Relaxed surfaces of Zr3MgN (Pm-3m)

Miller indices refer to the conventional cell with roughly a = 4.5 Å. A slab's termination, or an adsorbate's site, needn't be the most stable one. Unless it was free, the lattice is the bulk crystal's, which may come from another functional.

A (100) slab (3 Mg, 3 N and 9 Zr atoms), relaxed in r2SCAN with the first 5 atoms held:
15
Lattice="4.5184 0 0 0 4.5184 0 0 0 26.2959" pbc="T T F"
Mg 0 0 12.018
Zr 2.259 2.259 12.018
Zr 2.259 0 14.278
Zr 0 2.259 14.278
N 2.259 2.259 14.278
Mg 0 0 7.567
Zr 2.259 2.259 7.641
Zr 2.259 0 9.694
Zr 0 2.259 9.694
N 2.259 2.259 9.829
Zr 2.259 2.259 16.547
Mg 0 0 16.57
Zr 2.259 0 18.746
Zr 0 2.259 18.746
N 2.259 2.259 18.951

A (111) slab (12 Mg, 12 N and 36 Zr atoms), relaxed in r2SCAN:
60
Lattice="6.3899 0 0 0 11.0677 0 0 0 30.6521" pbc="T T F"
N 0 11.056 8.03
Zr 1.646 0.972 8.747
Zr 4.744 0.972 8.747
Zr 0 9.142 8.745
Mg 0 3.709 8.772
Zr 3.195 3.66 8.823
Zr 1.534 6.468 8.81
Zr 4.856 6.468 8.81
Mg 3.195 9.201 8.781
N 3.195 1.876 10.105
N 0 7.35 10.134
Mg 0 0.003 11.375
Zr 3.195 0.006 11.369
Zr 1.596 2.771 11.414
Zr 4.794 2.771 11.414
Zr 0 5.523 11.44
Mg 3.195 5.536 11.367
Zr 1.598 8.3 11.403
Zr 4.792 8.3 11.403
N 0 3.678 12.748
N 3.195 9.236 12.716
Zr 0 1.836 14.021
Mg 3.195 1.842 14.016
Zr 1.603 4.613 14.024
Zr 4.787 4.613 14.024
Mg 0 7.38 14.029
Zr 3.195 7.377 14.008
Zr 1.594 10.15 14.003
Zr 4.796 10.15 14.003
N 3.195 5.544 15.328
N 0 11.058 15.324
Zr 1.592 0.92 16.628
Zr 4.798 0.92 16.628
Mg 0 3.692 16.637
Zr 3.195 3.698 16.631
Zr 1.601 6.452 16.649
Zr 4.789 6.452 16.649
Zr 0 9.224 16.644
Mg 3.195 9.221 16.623
N 3.195 1.856 17.904
N 0 7.366 17.936
Zr 3.195 0.011 19.212
Zr 1.599 2.763 19.238
Zr 4.791 2.763 19.238
Zr 1.597 8.301 19.249
Zr 4.793 8.301 19.249
Zr 0 5.528 19.283
Mg 3.195 5.531 19.277
Mg 0 11.066 19.285
N 0 3.658 20.547
N 3.195 9.252 20.518
Zr 0 1.873 21.829
Zr 1.661 10.134 21.843
Zr 4.729 10.134 21.843
Mg 3.195 1.825 21.88
Zr 1.549 4.562 21.905
Zr 4.841 4.562 21.905
Mg 0 7.4 21.872
Zr 3.195 7.46 21.907
N 3.195 5.545 22.622

A (110) slab (10 Mg, 10 N and 30 Zr atoms), relaxed in r2SCAN:
50
Lattice="6.3899 0 0 0 9.0367 0 0 0 30.9748" pbc="T T F"
Zr 1.708 6.778 7.634
Zr 4.682 6.778 7.634
Zr 3.195 0.095 9.006
Zr 3.195 4.424 9.006
Mg 0 4.528 9.015
Mg 0 9.027 9.015
N 3.195 6.778 9.164
N 3.195 2.259 9.258
Zr 1.557 2.259 10.686
Zr 4.833 2.259 10.686
Zr 1.599 6.778 10.691
Zr 4.791 6.778 10.691
Zr 0 0.009 12.283
Mg 3.195 0.004 12.283
N 0 2.259 12.291
Zr 0 4.509 12.283
Mg 3.195 4.514 12.283
N 0 6.778 12.296
Zr 1.596 2.259 13.896
Zr 4.794 2.259 13.896
Zr 1.603 6.778 13.877
Zr 4.786 6.778 13.877
Mg 0 0 15.487
Zr 3.195 0 15.487
N 3.195 2.259 15.492
Mg 0 4.518 15.487
Zr 3.195 4.518 15.487
N 3.195 6.778 15.483
Zr 1.603 2.259 17.098
Zr 4.786 2.259 17.098
Zr 1.596 6.778 17.079
Zr 4.794 6.778 17.079
N 0 2.259 18.679
Zr 0 4.527 18.692
Mg 3.195 4.523 18.692
N 0 6.778 18.684
Zr 0 9.028 18.692
Mg 3.195 9.032 18.692
Zr 1.599 2.259 20.284
Zr 4.791 2.259 20.284
Zr 1.557 6.778 20.289
Zr 4.833 6.778 20.289
N 3.195 6.778 21.717
N 3.195 2.259 21.811
Mg 0 0.01 21.96
Mg 0 4.508 21.96
Zr 3.195 4.613 21.968
Zr 3.195 8.942 21.968
Zr 1.708 2.259 23.341
Zr 4.682 2.259 23.341

A (221) slab (14 Mg, 14 N and 42 Zr atoms), relaxed in r2SCAN:
70
Lattice="6.3899 0 0 0 19.1698 0 0 0 25.5429" pbc="T T F"
Mg 3.195 18.253 7.533
Zr 0 18.467 7.517
Zr 1.649 15.59 8.212
Zr 4.741 15.59 8.212
N 0 1.114 8.402
Zr 1.472 5.989 8.513
Zr 4.918 5.989 8.513
N 3.195 10.826 8.793
Mg 0 12.816 8.848
Zr 0 3.251 8.863
Zr 3.195 12.881 8.873
Mg 3.195 3.351 8.951
Zr 1.563 9.928 9.629
Zr 4.827 9.928 9.629
N 3.195 15.003 9.667
Zr 1.633 0.667 9.81
Zr 4.757 0.667 9.81
N 0 5.233 9.91
Mg 0 17.113 10.403
Zr 3.195 17.118 10.497
Mg 3.195 7.382 10.646
Zr 0 7.368 10.764
N 0 9.56 11.197
Zr 1.598 14.428 11.153
Zr 4.792 14.428 11.153
N 3.195 0.052 11.297
Zr 1.594 4.73 11.371
Zr 4.795 4.73 11.371
Zr 0 11.709 11.824
Mg 3.195 11.712 11.835
Mg 0 2.124 12.076
Zr 3.195 2.121 12.144
N 0 13.829 12.656
Zr 1.597 9.052 12.771
Zr 4.792 9.052 12.771
Zr 1.597 18.637 12.771
Zr 4.792 18.637 12.771
N 3.195 4.276 12.887
Zr 0 15.984 13.398
Mg 3.195 15.981 13.467
Mg 0 6.393 13.708
Zr 3.195 6.396 13.718
Zr 1.601 13.375 14.172
Zr 4.789 13.375 14.172
N 0 18.053 14.246
N 3.195 8.545 14.346
Zr 1.597 3.677 14.39
Zr 4.793 3.677 14.39
Zr 3.195 10.736 14.778
Mg 0 10.722 14.897
Zr 0 0.987 15.045
Mg 3.195 0.992 15.139
N 3.195 12.872 15.632
Zr 1.562 17.438 15.733
Zr 4.828 17.438 15.733
N 0 3.101 15.876
Zr 1.632 8.177 15.914
Zr 4.758 8.177 15.914
Mg 0 14.754 16.591
Zr 0 5.224 16.67
Mg 3.195 5.289 16.695
N 0 7.279 16.75
Zr 3.195 14.854 16.68
Zr 1.723 12.116 17.03
Zr 4.667 12.116 17.03
N 3.195 16.991 17.141
Zr 1.546 2.514 17.331
Zr 4.844 2.514 17.331
Zr 3.195 18.807 18.026
Mg 0 19.021 18.01
